Relaxed structures from a DFT study of the C11b WSi2(110) / 7.1 C atoms per nm² / C11b WSi2(110) junction

They can include metastable forms and reference structures, such as a clean host or a free molecule. Learned potentials proposed many of the starting structures, and made any amorphous part.

The stack (C5Si78W39), relaxed in r2SCAN under constraints:
122
Lattice="9.0292 0 0 4.4599 7.8509 0 0 0 36" pbc="T T F"
Si 1.114 0.648 6.5
Si 5.629 0.648 6.5
W 3.372 1.963 6.5
W 7.887 1.963 6.5
Si 5.631 3.277 6.5
Si 10.145 3.277 6.5
Si 3.344 4.574 6.5
Si 7.858 4.574 6.5
W 5.602 5.888 6.5
W 10.117 5.888 6.5
Si 7.861 7.203 6.5
Si 12.375 7.203 6.5
W 0 0 8.771
W 4.515 0 8.771
Si 2.258 1.314 8.771
Si 6.773 1.314 8.771
Si 4.486 2.611 8.771
Si 9.001 2.611 8.771
W 2.23 3.925 8.771
W 6.745 3.925 8.771
Si 4.488 5.24 8.771
Si 9.003 5.24 8.771
Si 6.716 6.536 8.771
Si 11.231 6.536 8.771
W 3.373 1.972 11.047
W 7.887 1.958 11.045
Si 5.646 3.277 11.037
Si 10.142 3.277 11.014
Si 3.324 4.571 10.98
W 10.114 5.887 11.027
Si 7.868 7.208 11.024
Si 12.369 7.202 11.021
Si 1.125 0.647 11.056
Si 5.626 0.656 11.059
Si 7.861 4.577 11.054
W 5.613 5.889 11.076
Si 4.387 5.181 13.145
Si 9.05 2.557 13.238
W 11.244 3.926 13.246
W 4.536 0.038 13.263
W 9.012 0.008 13.335
Si 6.765 1.349 13.342
Si 4.499 2.643 13.321
Si 9.003 5.279 13.317
Si 11.19 6.582 13.288
Si 2.296 1.279 13.384
W 6.805 3.974 13.426
Si 6.796 6.599 13.362
C 4.634 5.969 14.845
C 6.087 5.757 14.944
C 8.357 4.297 15.126
Si 10.139 3.336 15.533
Si 5.48 0.634 15.583
Si 1.1 0.835 15.628
W 3.395 2.142 15.6
W 7.906 2.093 15.563
Si 5.65 3.246 15.638
Si 3.293 4.656 15.552
W 10.138 5.895 15.564
Si 12.419 7.263 15.651
C 8.034 5.17 16.18
C 6.812 5.854 16.182
Si 2.287 1.423 17.841
Si 6.744 1.45 17.827
W 6.736 4.058 17.827
W 11.24 4.063 17.848
Si 6.654 6.803 17.779
W 4.539 0.145 17.941
W 8.998 0.15 17.871
Si 4.48 2.74 17.878
Si 9.005 2.728 17.86
Si 4.47 5.369 17.92
Si 9.004 5.39 17.908
Si 11.213 6.669 17.869
Si 1.113 0.784 20.137
Si 5.62 0.785 20.115
W 3.353 2.103 20.139
W 7.878 2.098 20.118
Si 5.622 3.416 20.128
Si 10.137 3.408 20.14
Si 3.336 4.706 20.134
Si 7.845 4.718 20.129
W 5.593 6.025 20.13
Si 7.851 7.332 20.146
Si 12.358 7.331 20.148
W 10.113 6.009 20.155
W 4.504 0.135 22.404
W 9.018 0.136 22.402
Si 2.247 1.448 22.408
Si 6.76 1.448 22.403
Si 4.477 2.745 22.405
Si 8.99 2.746 22.402
W 6.734 4.057 22.4
W 11.249 4.058 22.407
Si 4.479 5.374 22.4
Si 8.99 5.371 22.409
Si 6.706 6.672 22.415
Si 11.22 6.672 22.414
Si 1.104 0.782 24.672
Si 5.618 0.782 24.672
W 3.362 2.097 24.672
W 7.877 2.097 24.672
Si 5.62 3.411 24.672
Si 10.135 3.411 24.672
Si 3.334 4.708 24.672
Si 7.848 4.708 24.672
W 5.592 6.022 24.672
W 10.107 6.022 24.672
Si 7.85 7.337 24.672
Si 12.365 7.337 24.672
W 4.504 0.134 26.943
W 9.019 0.134 26.943
Si 2.248 1.449 26.943
Si 6.763 1.449 26.943
Si 4.476 2.745 26.943
Si 8.991 2.745 26.943
W 6.734 4.06 26.943
W 11.249 4.06 26.943
Si 4.478 5.374 26.943
Si 8.993 5.374 26.943
Si 6.706 6.671 26.943
Si 11.221 6.671 26.943

The stack (C5Si78W39), relaxed in r2SCAN under constraints:
122
Lattice="9.0292 0 0 4.4599 7.8509 0 0 0 36" pbc="T T F"
Si 1.114 0.648 6.5
Si 5.629 0.648 6.5
W 3.372 1.963 6.5
W 7.887 1.963 6.5
Si 5.631 3.277 6.5
Si 10.145 3.277 6.5
Si 3.344 4.574 6.5
Si 7.858 4.574 6.5
W 5.602 5.888 6.5
W 10.117 5.888 6.5
Si 7.861 7.203 6.5
Si 12.375 7.203 6.5
W 0 0 8.771
W 4.515 0 8.771
Si 2.258 1.314 8.771
Si 6.773 1.314 8.771
Si 4.486 2.611 8.771
Si 9.001 2.611 8.771
W 2.23 3.925 8.771
W 6.745 3.925 8.771
Si 4.488 5.24 8.771
Si 9.003 5.24 8.771
Si 6.716 6.536 8.771
Si 11.231 6.536 8.771
Si 1.126 0.628 11.023
Si 5.629 0.64 11.022
W 3.378 1.95 11.016
W 7.89 1.958 11.047
Si 5.632 3.277 11.028
Si 10.137 3.276 11.026
Si 3.352 4.564 11.006
W 5.598 5.88 11.033
W 10.112 5.892 11.049
Si 12.374 7.196 11.036
Si 7.842 4.591 11.071
Si 7.853 7.181 11.085
Si 2.22 1.405 13.216
Si 4.453 5.261 13.232
W 9.035 0.029 13.266
Si 6.785 1.298 13.325
Si 4.497 2.552 13.254
W 6.726 3.826 13.273
W 2.266 3.934 13.281
Si 9.019 5.222 13.321
Si 11.24 6.537 13.307
Si 8.99 2.649 13.367
W 8.946 7.823 13.377
Si 6.693 6.73 13.65
C 5.355 4.705 14.873
C 6.589 5.382 14.917
C 7.606 7.656 15.182
Si 1.298 0.495 15.507
Si 10.206 3.228 15.542
Si 3.435 4.508 15.503
Si 5.766 0.559 15.566
W 7.977 1.85 15.579
W 3.501 1.893 15.571
W 10.226 5.867 15.629
Si 12.502 7.199 15.556
Si 5.786 3.05 15.66
C 7.432 5.399 16.113
C 8.104 6.699 16.161
Si 2.42 1.262 17.822
Si 6.935 1.257 17.841
Si 4.662 2.537 17.837
Si 9.161 2.557 17.761
W 2.447 3.879 17.809
W 6.951 3.901 17.839
Si 11.413 6.477 17.839
W 9.113 7.745 17.825
W 4.659 7.768 17.811
Si 9.241 5.101 17.943
Si 4.687 5.192 17.857
Si 6.859 6.479 17.872
Si 1.305 0.574 20.107
Si 5.817 0.573 20.138
W 3.56 1.881 20.101
W 8.071 1.889 20.077
Si 5.807 3.216 20.1
Si 10.334 3.2 20.106
Si 3.537 4.504 20.103
Si 8.041 4.503 20.136
W 5.778 5.817 20.139
W 10.311 5.821 20.131
Si 8.045 7.123 20.117
Si 12.56 7.128 20.12
Si 2.446 1.24 22.387
Si 6.962 1.243 22.384
Si 4.674 2.537 22.388
Si 9.191 2.536 22.386
W 2.419 3.848 22.375
W 6.935 3.845 22.379
Si 4.675 5.165 22.388
Si 9.191 5.164 22.397
Si 6.903 6.465 22.397
Si 11.423 6.462 22.399
W 4.646 7.785 22.38
W 9.162 7.777 22.38
Si 1.303 0.574 24.653
Si 5.817 0.574 24.653
W 3.561 1.888 24.653
W 8.075 1.888 24.653
Si 5.819 3.202 24.653
Si 10.334 3.202 24.653
Si 3.532 4.499 24.653
Si 8.047 4.499 24.653
W 5.791 5.813 24.653
W 10.305 5.813 24.653
Si 8.049 7.128 24.653
Si 12.564 7.128 24.653
Si 2.447 1.24 26.923
Si 6.962 1.24 26.923
Si 4.675 2.536 26.923
Si 9.189 2.536 26.923
W 2.419 3.851 26.923
W 6.933 3.851 26.923
Si 4.677 5.165 26.923
Si 9.192 5.165 26.923
Si 6.905 6.462 26.923
Si 11.419 6.462 26.923
W 4.649 7.776 26.923
W 9.163 7.776 26.923

The stack (C5Si78W39), relaxed in r2SCAN under constraints:
122
Lattice="9.0292 0 0 4.4599 7.8509 0 0 0 36" pbc="T T F"
Si 1.114 0.648 6.5
Si 5.629 0.648 6.5
W 3.372 1.963 6.5
W 7.887 1.963 6.5
Si 5.631 3.277 6.5
Si 10.145 3.277 6.5
Si 3.344 4.574 6.5
Si 7.858 4.574 6.5
W 5.602 5.888 6.5
W 10.117 5.888 6.5
Si 7.861 7.203 6.5
Si 12.375 7.203 6.5
W 0 0 8.771
W 4.515 0 8.771
Si 2.258 1.314 8.771
Si 6.773 1.314 8.771
Si 4.486 2.611 8.771
Si 9.001 2.611 8.771
W 2.23 3.925 8.771
W 6.745 3.925 8.771
Si 4.488 5.24 8.771
Si 9.003 5.24 8.771
Si 6.716 6.536 8.771
Si 11.231 6.536 8.771
W 3.369 1.967 11.032
W 7.879 1.97 11.02
Si 5.631 3.277 11.03
Si 10.15 3.28 11.023
Si 3.343 4.583 11.022
W 10.119 5.886 11.013
Si 7.854 7.201 11.044
Si 12.368 7.203 11.028
Si 1.121 0.643 11.057
Si 5.625 0.65 11.057
Si 7.868 4.581 11.054
W 5.611 5.885 11.054
Si 9.07 2.557 13.239
W 4.527 0.019 13.256
W 8.966 0.026 13.257
Si 6.753 1.316 13.326
Si 4.508 2.617 13.305
W 2.255 3.936 13.274
W 6.841 3.883 13.326
Si 4.521 5.179 13.264
Si 8.988 5.251 13.324
Si 11.191 6.567 13.274
Si 2.282 1.272 13.364
Si 6.784 6.552 13.477
C 4.599 6.132 14.941
C 8.212 4.351 15.097
C 6.009 6.534 15.246
Si 10.13 3.316 15.522
Si 1.235 0.604 15.614
Si 5.46 0.65 15.578
W 3.393 2.148 15.596
W 7.927 2.074 15.558
Si 5.673 3.296 15.562
Si 3.315 4.683 15.559
W 10.095 5.893 15.571
Si 12.292 7.322 15.645
C 7.95 5.21 16.174
C 6.78 5.969 16.347
Si 2.281 1.438 17.819
Si 6.756 1.47 17.829
Si 9.014 2.727 17.841
W 6.744 4.071 17.821
W 11.264 4.083 17.849
W 8.988 0.17 17.934
Si 4.5 2.752 17.852
Si 4.488 5.405 17.937
Si 9.022 5.393 17.903
Si 11.221 6.687 17.879
W 4.556 0.162 17.966
Si 6.699 6.837 17.964
Si 5.643 0.806 20.126
W 7.893 2.121 20.145
Si 5.64 3.43 20.137
Si 10.152 3.425 20.145
Si 3.35 4.721 20.14
Si 7.861 4.729 20.133
Si 1.126 0.813 20.15
W 3.373 2.125 20.152
W 5.612 6.04 20.162
W 10.127 6.023 20.176
Si 12.369 7.349 20.161
Si 7.881 7.355 20.183
W 4.524 0.155 22.428
W 9.035 0.152 22.421
Si 2.264 1.467 22.419
Si 6.777 1.468 22.415
Si 4.495 2.765 22.413
Si 9.006 2.766 22.413
W 6.747 4.078 22.423
W 11.264 4.076 22.426
Si 4.489 5.389 22.423
Si 9.004 5.387 22.422
Si 6.724 6.691 22.432
Si 11.238 6.69 22.427
Si 1.12 0.801 24.689
Si 5.635 0.801 24.689
W 3.379 2.115 24.689
W 7.893 2.115 24.689
Si 5.637 3.43 24.689
Si 10.151 3.43 24.689
Si 3.35 4.727 24.689
Si 7.865 4.727 24.689
W 5.608 6.041 24.689
W 10.123 6.041 24.689
Si 7.867 7.355 24.689
Si 12.381 7.355 24.689
W 4.521 0.153 26.96
W 9.035 0.153 26.96
Si 2.265 1.467 26.96
Si 6.779 1.467 26.96
Si 4.492 2.764 26.96
Si 9.007 2.764 26.96
W 6.751 4.078 26.96
W 11.265 4.078 26.96
Si 4.495 5.393 26.96
Si 9.009 5.393 26.96
Si 6.722 6.689 26.96
Si 11.237 6.689 26.96

The stack (C5Si78W39), relaxed in r2SCAN under constraints:
122
Lattice="9.0292 0 0 4.4599 7.8509 0 0 0 36" pbc="T T F"
Si 1.114 0.648 6.5
Si 5.629 0.648 6.5
W 3.372 1.963 6.5
W 7.887 1.963 6.5
Si 5.631 3.277 6.5
Si 10.145 3.277 6.5
Si 3.344 4.574 6.5
Si 7.858 4.574 6.5
W 5.602 5.888 6.5
W 10.117 5.888 6.5
Si 7.861 7.203 6.5
Si 12.375 7.203 6.5
W 0 0 8.771
W 4.515 0 8.771
Si 2.258 1.314 8.771
Si 6.773 1.314 8.771
Si 4.486 2.611 8.771
Si 9.001 2.611 8.771
W 2.23 3.925 8.771
W 6.745 3.925 8.771
Si 4.488 5.24 8.771
Si 9.003 5.24 8.771
Si 6.716 6.536 8.771
Si 11.231 6.536 8.771
Si 1.125 0.646 11.044
Si 5.643 0.656 11.033
W 3.372 1.968 11.024
Si 5.616 3.268 11.05
Si 10.138 3.273 11.049
Si 3.336 4.565 11.036
Si 7.864 4.57 11.048
W 5.601 5.892 11.021
W 10.112 5.875 11.032
Si 7.871 7.213 11.015
W 7.899 1.944 11.051
Si 12.374 7.192 11.06
W 4.543 0.004 13.236
Si 4.448 5.204 13.198
Si 6.79 6.52 13.221
Si 6.77 1.299 13.344
Si 2.271 1.364 13.285
W 2.238 3.937 13.327
W 6.722 3.915 13.264
Si 11.214 6.525 13.335
W 4.479 7.815 13.325
Si 8.977 2.611 13.38
Si 8.978 5.213 13.373
Si 4.52 2.612 13.455
C 6.118 6.952 14.951
C 6.454 4.636 15.209
Si 7.964 7.246 15.472
Si 1.113 0.751 15.632
Si 5.552 0.784 15.592
W 7.881 1.809 15.642
W 3.288 1.956 15.598
Si 9.966 3.332 15.636
W 10.078 5.871 15.591
Si 12.257 7.089 15.582
Si 3.228 4.438 15.674
C 5.89 5.819 15.826
C 6.936 3.622 15.951
C 4.498 5.775 16.318
Si 6.65 6.237 17.742
Si 4.448 2.438 17.796
Si 8.886 5.013 17.816
Si 2.183 1.103 17.872
Si 6.669 1.087 17.894
Si 8.96 2.383 17.935
Si 11.098 6.353 17.924
W 4.351 7.646 17.891
W 8.855 7.638 17.862
W 6.718 3.608 18.045
W 2.128 3.739 17.956
Si 4.393 4.912 18.007
Si 1.029 0.413 20.143
Si 7.757 6.976 20.127
Si 5.527 0.425 20.156
W 3.276 1.736 20.174
W 7.801 1.712 20.189
Si 5.519 3.027 20.199
Si 10.048 3.053 20.181
Si 3.236 4.354 20.197
Si 7.782 4.367 20.177
W 5.505 5.666 20.174
W 10.013 5.673 20.186
Si 12.279 6.972 20.163
Si 2.16 1.083 22.427
Si 6.674 1.083 22.437
Si 4.391 2.383 22.444
Si 8.908 2.382 22.44
Si 4.397 5.012 22.439
Si 8.903 5.014 22.443
Si 6.626 6.312 22.439
Si 11.137 6.314 22.437
W 4.368 7.62 22.447
W 8.876 7.623 22.443
W 2.132 3.698 22.453
W 6.649 3.699 22.452
Si 1.018 0.422 24.709
Si 5.533 0.422 24.709
W 3.277 1.736 24.709
W 7.791 1.736 24.709
Si 5.535 3.05 24.709
Si 10.05 3.05 24.709
Si 3.248 4.347 24.709
Si 7.763 4.347 24.709
W 5.506 5.661 24.709
W 10.021 5.661 24.709
Si 7.765 6.976 24.709
Si 12.279 6.976 24.709
Si 2.163 1.088 26.98
Si 6.677 1.088 26.98
Si 4.39 2.384 26.98
Si 8.905 2.384 26.98
W 2.134 3.699 26.98
W 6.649 3.699 26.98
Si 4.393 5.013 26.98
Si 8.907 5.013 26.98
Si 6.62 6.31 26.98
Si 11.135 6.31 26.98
W 4.364 7.624 26.98
W 8.879 7.624 26.98

The stack (C5Si78W39), relaxed in r2SCAN under constraints:
122
Lattice="9.0292 0 0 4.4599 7.8509 0 0 0 36" pbc="T T F"
Si 1.114 0.648 6.5
Si 5.629 0.648 6.5
W 3.372 1.963 6.5
W 7.887 1.963 6.5
Si 5.631 3.277 6.5
Si 10.145 3.277 6.5
Si 3.344 4.574 6.5
Si 7.858 4.574 6.5
W 5.602 5.888 6.5
W 10.117 5.888 6.5
Si 7.861 7.203 6.5
Si 12.375 7.203 6.5
W 0 0 8.771
W 4.515 0 8.771
Si 2.258 1.314 8.771
Si 6.773 1.314 8.771
Si 4.486 2.611 8.771
Si 9.001 2.611 8.771
W 2.23 3.925 8.771
W 6.745 3.925 8.771
Si 4.488 5.24 8.771
Si 9.003 5.24 8.771
Si 6.716 6.536 8.771
Si 11.231 6.536 8.771
Si 1.121 0.657 11.029
Si 5.635 0.65 11.032
W 3.381 1.961 11.048
Si 10.15 3.275 11.038
Si 3.348 4.571 11.043
Si 7.847 4.577 11.031
W 5.596 5.882 11.005
W 10.114 5.883 11.029
Si 7.872 7.201 11.042
Si 12.356 7.2 11.026
W 7.876 1.975 11.065
Si 5.63 3.281 11.067
W 8.989 0.027 13.204
Si 9.054 5.175 13.244
Si 6.633 6.619 13.204
Si 2.244 1.303 13.34
Si 9.021 2.59 13.335
W 2.263 3.943 13.335
Si 4.463 5.259 13.25
Si 11.233 6.573 13.333
W 8.943 7.839 13.31
Si 6.739 1.318 13.422
Si 4.515 2.606 13.363
W 6.741 3.997 13.357
C 8.13 6.628 14.936
C 6.836 5.848 14.966
Si 1.173 0.549 15.569
W 7.989 1.906 15.573
W 3.369 1.962 15.591
Si 5.705 2.869 15.64
Si 10.146 3.243 15.6
Si 3.345 4.551 15.621
W 10.055 5.865 15.582
Si 12.172 7.275 15.579
Si 7.829 4.419 15.733
C 8.622 7.705 15.656
C 5.923 6.523 15.939
C 4.538 6.04 16.199
Si 6.676 1.224 17.741
Si 6.688 6.478 17.747
Si 2.186 1.234 17.855
Si 4.465 2.546 17.862
Si 8.974 2.533 17.878
W 6.728 3.796 17.932
W 11.221 3.879 17.867
Si 4.455 5.106 17.907
Si 8.92 5.193 17.863
Si 11.137 6.513 17.876
W 8.898 7.788 17.868
W 13.366 7.806 17.929
Si 1.05 0.585 20.117
Si 5.571 0.601 20.112
W 3.303 1.907 20.138
W 7.816 1.908 20.142
Si 5.561 3.207 20.14
Si 10.08 3.221 20.136
Si 3.275 4.522 20.139
Si 7.8 4.529 20.134
W 5.541 5.83 20.126
W 10.051 5.831 20.149
Si 7.79 7.145 20.09
Si 12.296 7.147 20.134
Si 2.188 1.254 22.392
Si 6.703 1.257 22.396
Si 4.422 2.555 22.398
Si 8.935 2.554 22.391
W 6.677 3.873 22.408
W 11.192 3.87 22.407
Si 4.424 5.184 22.393
Si 8.931 5.185 22.401
Si 6.653 6.483 22.394
Si 11.166 6.485 22.401
W 8.906 7.795 22.402
W 13.424 7.793 22.406
Si 1.047 0.593 24.667
Si 5.561 0.593 24.667
W 3.305 1.907 24.667
W 7.82 1.907 24.667
Si 5.564 3.222 24.667
Si 10.078 3.222 24.667
Si 3.277 4.518 24.667
Si 7.791 4.518 24.667
W 5.535 5.833 24.667
W 10.05 5.833 24.667
Si 7.794 7.147 24.667
Si 12.308 7.147 24.667
Si 2.191 1.259 26.938
Si 6.706 1.259 26.938
Si 4.419 2.556 26.938
Si 8.934 2.556 26.938
W 6.678 3.87 26.938
W 11.192 3.87 26.938
Si 4.421 5.184 26.938
Si 8.936 5.184 26.938
Si 6.649 6.481 26.938
Si 11.164 6.481 26.938
W 8.907 7.795 26.938
W 13.422 7.795 26.938

The stack (C5Si78W39), relaxed in r2SCAN under constraints:
122
Lattice="9.0292 0 0 4.4599 7.8509 0 0 0 36" pbc="T T F"
Si 1.114 0.648 6.5
Si 5.629 0.648 6.5
W 3.372 1.963 6.5
W 7.887 1.963 6.5
Si 5.631 3.277 6.5
Si 10.145 3.277 6.5
Si 3.344 4.574 6.5
Si 7.858 4.574 6.5
W 5.602 5.888 6.5
W 10.117 5.888 6.5
Si 7.861 7.203 6.5
Si 12.375 7.203 6.5
W 0 0 8.771
W 4.515 0 8.771
Si 2.258 1.314 8.771
Si 6.773 1.314 8.771
Si 4.486 2.611 8.771
Si 9.001 2.611 8.771
W 2.23 3.925 8.771
W 6.745 3.925 8.771
Si 4.488 5.24 8.771
Si 9.003 5.24 8.771
Si 6.716 6.536 8.771
Si 11.231 6.536 8.771
Si 1.133 0.659 11.043
W 3.373 1.967 11.024
W 7.901 1.952 11.025
Si 5.633 3.265 11.028
Si 3.346 4.564 11.04
Si 7.887 4.569 11.027
W 5.604 5.888 11.02
W 10.117 5.878 11.035
Si 7.864 7.194 11.033
Si 12.361 7.196 11.032
Si 5.627 0.642 11.079
Si 10.146 3.275 11.076
W 9.003 0.062 13.228
W 6.772 3.891 13.19
W 4.506 0.006 13.275
Si 6.759 1.313 13.334
Si 4.504 2.596 13.311
W 2.264 3.952 13.329
Si 4.453 5.302 13.279
Si 6.721 6.53 13.26
Si 11.215 6.555 13.335
Si 2.269 1.294 13.377
Si 9.004 2.644 13.375
Si 8.964 5.24 13.445
C 5.796 5.133 14.627
Si 1.267 0.409 15.515
Si 5.518 0.671 15.596
W 7.883 1.894 15.612
W 3.389 2.062 15.613
Si 10.086 3.301 15.598
Si 5.789 3.364 15.592
W 10.121 5.898 15.647
Si 12.283 7.285 15.551
Si 3.37 4.57 15.661
C 5.91 6.169 15.685
C 4.572 6.175 16.352
C 8.328 5.94 16.493
C 6.931 5.831 16.662
Si 2.257 1.318 17.794
Si 8.98 2.585 17.838
Si 6.735 1.338 17.873
Si 4.509 2.585 17.888
W 2.237 3.92 17.948
W 8.969 0.009 17.967
W 6.739 3.906 17.987
Si 4.482 5.159 17.979
Si 11.21 6.545 17.951
W 8.984 7.825 17.966
Si 9.089 5.09 18.063
Si 6.655 6.771 18.204
Si 5.631 0.639 20.17
Si 1.099 0.662 20.197
W 3.366 1.951 20.207
W 7.879 1.957 20.206
Si 10.138 3.249 20.196
Si 5.615 3.263 20.182
Si 3.33 4.558 20.227
Si 7.839 4.569 20.234
W 5.58 5.882 20.242
W 10.113 5.872 20.245
Si 12.356 7.196 20.221
Si 7.887 7.196 20.259
Si 2.252 1.306 22.477
Si 6.763 1.31 22.472
Si 4.48 2.6 22.469
Si 8.992 2.601 22.478
W 6.73 3.919 22.489
W 11.249 3.914 22.49
Si 4.472 5.225 22.506
Si 8.993 5.226 22.496
Si 6.71 6.532 22.498
Si 11.229 6.532 22.498
W 4.455 7.843 22.486
W 8.975 7.845 22.496
Si 1.106 0.64 24.755
Si 5.621 0.64 24.755
W 3.365 1.955 24.755
W 7.879 1.955 24.755
Si 5.623 3.269 24.755
Si 10.137 3.269 24.755
Si 3.336 4.566 24.755
Si 7.851 4.566 24.755
W 5.594 5.88 24.755
W 10.109 5.88 24.755
Si 7.853 7.195 24.755
Si 12.367 7.195 24.755
Si 2.251 1.306 27.026
Si 6.765 1.306 27.026
Si 4.478 2.603 27.026
Si 8.993 2.603 27.026
W 6.737 3.917 27.026
W 11.251 3.917 27.026
Si 4.481 5.232 27.026
Si 8.995 5.232 27.026
Si 6.708 6.529 27.026
Si 11.223 6.529 27.026
W 8.967 7.843 27.026
W 13.481 7.843 27.026

The stack (C5Si78W39), relaxed in r2SCAN under constraints:
122
Lattice="9.0292 0 0 4.4599 7.8509 0 0 0 36" pbc="T T F"
Si 1.114 0.648 6.5
Si 5.629 0.648 6.5
W 3.372 1.963 6.5
W 7.887 1.963 6.5
Si 5.631 3.277 6.5
Si 10.145 3.277 6.5
Si 3.344 4.574 6.5
Si 7.858 4.574 6.5
W 5.602 5.888 6.5
W 10.117 5.888 6.5
Si 7.861 7.203 6.5
Si 12.375 7.203 6.5
W 0 0 8.771
W 4.515 0 8.771
Si 2.258 1.314 8.771
Si 6.773 1.314 8.771
Si 4.486 2.611 8.771
Si 9.001 2.611 8.771
W 2.23 3.925 8.771
W 6.745 3.925 8.771
Si 4.488 5.24 8.771
Si 9.003 5.24 8.771
Si 6.716 6.536 8.771
Si 11.231 6.536 8.771
Si 1.111 0.661 11.048
Si 5.64 0.65 11.048
W 3.363 1.967 11.037
W 7.88 1.973 11.043
Si 5.63 3.282 11.032
Si 10.143 3.276 11.038
Si 3.344 4.563 11.02
W 10.123 5.874 11.014
Si 7.881 7.199 11
Si 12.365 7.204 11.034
Si 7.865 4.573 11.065
W 5.612 5.882 11.063
W 4.566 0.002 13.225
Si 6.744 6.704 13.225
W 8.975 0.05 13.278
Si 6.754 1.301 13.332
Si 4.501 2.564 13.288
Si 9.033 2.619 13.324
W 2.242 3.934 13.295
Si 4.436 5.279 13.273
Si 11.228 6.541 13.275
Si 2.266 1.306 13.37
W 6.798 3.862 13.365
Si 8.985 5.258 13.352
C 5.418 5.035 14.889
C 6.622 5.991 15.031
C 7.856 5.112 15.068
C 0.235 0.215 15.527
Si 5.52 0.494 15.577
W 3.444 1.942 15.601
W 7.945 1.937 15.628
Si 10.221 3.116 15.594
Si 5.632 3.244 15.644
Si 3.368 4.49 15.573
W 10.189 5.778 15.603
Si 12.194 7.12 15.599
Si 6.447 7.76 15.83
C 7.771 4.033 15.954
W 4.522 7.759 17.845
Si 6.798 1.2 17.853
Si 2.339 1.258 17.884
Si 4.566 2.511 17.883
Si 9.129 2.511 17.898
W 6.853 3.805 17.865
W 2.325 3.857 17.876
Si 4.6 5.164 17.898
Si 9.065 5.169 17.862
Si 6.802 6.387 17.904
Si 11.282 6.457 17.879
W 9.038 7.763 17.911
Si 1.188 0.545 20.148
Si 5.687 0.544 20.123
W 7.955 1.859 20.114
Si 3.418 4.487 20.14
Si 7.921 7.101 20.148
Si 12.437 7.1 20.14
W 3.433 1.87 20.154
Si 5.686 3.169 20.187
Si 10.218 3.187 20.15
Si 7.935 4.479 20.158
W 5.672 5.787 20.158
W 10.182 5.784 20.153
Si 2.323 1.214 22.423
Si 6.839 1.211 22.419
Si 4.552 2.51 22.429
Si 9.069 2.51 22.419
W 2.295 3.826 22.417
W 6.813 3.823 22.413
Si 4.551 5.139 22.431
Si 9.071 5.141 22.424
Si 6.788 6.439 22.432
Si 11.298 6.439 22.42
W 4.525 7.752 22.41
W 9.043 7.753 22.415
Si 1.18 0.548 24.687
Si 5.695 0.548 24.687
W 3.438 1.863 24.687
W 7.953 1.863 24.687
Si 5.697 3.177 24.687
Si 10.211 3.177 24.687
Si 3.41 4.474 24.687
Si 7.925 4.474 24.687
W 5.668 5.788 24.687
W 10.183 5.788 24.687
Si 7.927 7.103 24.687
Si 12.441 7.103 24.687
Si 2.325 1.214 26.958
Si 6.839 1.214 26.958
Si 4.552 2.511 26.958
Si 9.067 2.511 26.958
W 2.296 3.825 26.958
W 6.811 3.825 26.958
Si 4.555 5.14 26.958
Si 9.069 5.14 26.958
Si 6.782 6.437 26.958
Si 11.297 6.437 26.958
W 4.526 7.751 26.958
W 9.041 7.751 26.958
